Relaxed structures from a DFT study of gaseous Rh(cod); name: (1,5-cyclooctadiene)rhodium

They can include metastable forms and fragments. An ion may have rearranged or come apart. Learned potentials proposed many of the starting structures.

The neutral form of Rh(cod) (8 C, 12 H and 1 Rh atoms, doublet), relaxed in ωB97X-D3(BJ):
21
pbc="F F F"
Rh -1.102 -1.508 -0.592
C 1.664 -0.925 0.244
C 0.817 -0.34 1.4
C -0.661 -0.707 1.325
C -1.625 0.095 0.683
C -1.33 1.382 -0.065
C -0.12 1.295 -1.026
C 0.081 -0.088 -1.636
C 0.912 -1.072 -1.067
H 2.013 -1.93 0.533
H 2.576 -0.314 0.107
H 1.232 -0.696 2.357
H 0.915 0.756 1.426
H -1.023 -1.399 2.098
H -2.668 -0.018 1.012
H -1.184 2.222 0.641
H -2.23 1.632 -0.65
H 0.802 1.595 -0.504
H -0.255 2.033 -1.832
H -0.122 -0.17 -2.713
H 1.309 -1.844 -1.741

The cation of Rh(cod) (8 C, 12 H and 1 Rh atoms, charge +1, singlet), relaxed in ωB97X-D3(BJ):
21
pbc="F F F"
Rh -1.094 -1.504 -0.588
C 1.683 -0.915 0.268
C 0.843 -0.321 1.41
C -0.622 -0.71 1.274
C -1.593 0.089 0.62
C -1.326 1.407 -0.076
C -0.113 1.325 -1.018
C 0.047 -0.079 -1.583
C 0.878 -1.073 -1.005
H 2.049 -1.912 0.556
H 2.581 -0.305 0.068
H 1.223 -0.682 2.376
H 0.925 0.775 1.441
H -0.996 -1.446 2.001
H -2.643 -0.086 0.902
H -1.198 2.206 0.676
H -2.226 1.669 -0.651
H 0.814 1.616 -0.505
H -0.24 2.034 -1.848
H -0.204 -0.204 -2.647
H 1.212 -1.882 -1.673

The anion of Rh(cod) (8 C, 12 H and 1 Rh atoms, charge -1, singlet), relaxed in ωB97X-D3(BJ):
21
pbc="F F F"
Rh -1.074 -1.501 -0.596
C 1.71 -0.909 0.194
C 0.809 -0.374 1.344
C -0.673 -0.774 1.227
C -1.719 0.087 0.729
C -1.374 1.378 -0.008
C -0.175 1.259 -0.993
C 0.015 -0.145 -1.593
C 0.986 -1.11 -1.135
H 2.125 -1.889 0.495
H 2.588 -0.23 0.1
H 1.213 -0.739 2.308
H 0.885 0.725 1.4
H -0.995 -1.484 2.014
H -2.683 0.108 1.258
H -1.163 2.221 0.691
H -2.272 1.684 -0.576
H 0.756 1.568 -0.489
H -0.316 1.992 -1.81
H -0.201 -0.187 -2.678
H 1.557 -1.681 -1.882
